Relaxed crystal structures

W3FeB3 (Cmcm), relaxed in r2SCAN:
{"group": "Cmcm", "cell": {"a": 3.135, "b": 8.494, "c": 10.868}, "sites": [["W", "8f", 0, 0.2915, 0.1075], ["W", "4c", 0, 0.0036, 0.25], ["Fe", "4a", 0, 0, 0], ["B", "8f", 0, 0.5911, 0.1059], ["B", "4c", 0, 0.7113, 0.25]]}

VFeB3 (Cmcm), relaxed in r2SCAN:
{"group": "Cmcm", "cell": {"a": 2.992, "b": 17.698, "c": 2.959}, "sites": [["V", "4c", 0, 0.4274, 0.25], ["Fe", "4c", 0, 0.7037, 0.25], ["B", "4c", 0, 0.0248, 0.25], ["B", "4c", 0, 0.1226, 0.25], ["B", "4c", 0, 0.8224, 0.25]]}

Re4FeOs3 (P-6m2), relaxed in r2SCAN:
{"group": "P-6m2", "cell": {"a": 5.471, "c": 4.331}, "sites": [["Fe", "1a", 0, 0, 0], ["Os", "3j", 0.5015, 0.4985, 0], ["Re", "1d", "1/3", "2/3", 0.5], ["Re", "3k", 0.8362, 0.1638, 0.5]]}

W2FeB2 (P4/mbm), relaxed in r2SCAN:
{"group": "P4/mbm", "cell": {"a": 5.785, "c": 3.143}, "sites": [["W", "4g", 0.1781, 0.6781, 0], ["Fe", "2b", 0, 0, 0.5], ["B", "4h", 0.3883, 0.8883, 0.5]]}

W4FeB4 (C2/m), relaxed in r2SCAN:
{"group": "C2/m", "cell": {"a": 8.474, "b": 3.144, "c": 7.416, "beta": 109.7}, "sites": [["Fe", "2a", 0, 0, 0], ["W", "4i", 0.7575, 0, 0.1662], ["W", "4i", 0.1124, 0, 0.3903], ["B", "4i", 0.4577, 0, 0.164], ["B", "4i", 0.4037, 0, 0.3863]]}

Ta2W2FeB4 (C2/m), relaxed in r2SCAN:
{"group": "C2/m", "cell": {"a": 8.604, "b": 3.202, "c": 7.479, "beta": 110.08}, "sites": [["Fe", "2a", 0, 0, 0], ["W", "4i", 0.7559, 0, 0.1615], ["Ta", "4i", 0.1119, 0, 0.387], ["B", "4i", 0.4544, 0, 0.1636], ["B", "4i", 0.4026, 0, 0.3842]]}

V2W2FeB4 (C2/m), relaxed in r2SCAN:
{"group": "C2/m", "cell": {"a": 8.265, "b": 3.098, "c": 7.297, "beta": 109.74}, "sites": [["Fe", "2a", 0, 0, 0], ["W", "4i", 0.7573, 0, 0.1695], ["V", "4i", 0.1151, 0, 0.3946], ["B", "4i", 0.4662, 0, 0.1762], ["B", "4i", 0.4071, 0, 0.3929]]}

W4FeB4 (C2/m), relaxed in PBEsol:
{"group": "C2/m", "cell": {"a": 8.406, "b": 3.163, "c": 7.32, "beta": 109.65}, "sites": [["Fe", "2a", 0, 0, 0], ["W", "4i", 0.7584, 0, 0.163], ["W", "4i", 0.1113, 0, 0.3881], ["B", "4i", 0.4613, 0, 0.158], ["B", "4i", 0.4034, 0, 0.3855]]}

W4FeB4 (Immm), relaxed in r2SCAN:
{"group": "Immm", "cell": {"a": 3.152, "b": 19.552, "c": 3.07}, "sites": [["Fe", "2a", 0, 0, 0], ["W", "4g", 0, 0.4217, 0], ["W", "4h", 0, 0.2952, 0.5], ["B", "4g", 0, 0.1154, 0], ["B", "4h", 0, 0.1675, 0.5]]}

W4FeB4 (Amm2), relaxed in r2SCAN:
{"group": "Amm2", "cell": {"a": 13.974, "b": 3.141, "c": 8.475}, "sites": [["W", "2a", 0, 0, 0.0036], ["W", "4c", 0.1106, 0, 0.2918], ["W", "4c", 0.2779, 0, 0.7091], ["W", "4c", 0.3892, 0, 0.9974], ["W", "2b", 0.5, 0, 0.7073], ["Fe", "4c", 0.1946, 0, 0.0002], ["B", "2a", 0, 0, 0.7116], ["B", "4c", 0.1122, 0, 0.5911], ["B", "4c", 0.2766, 0, 0.4097], ["B", "4c", 0.3876, 0, 0.29], ["B", "2b", 0.5, 0, 0.4141]]}
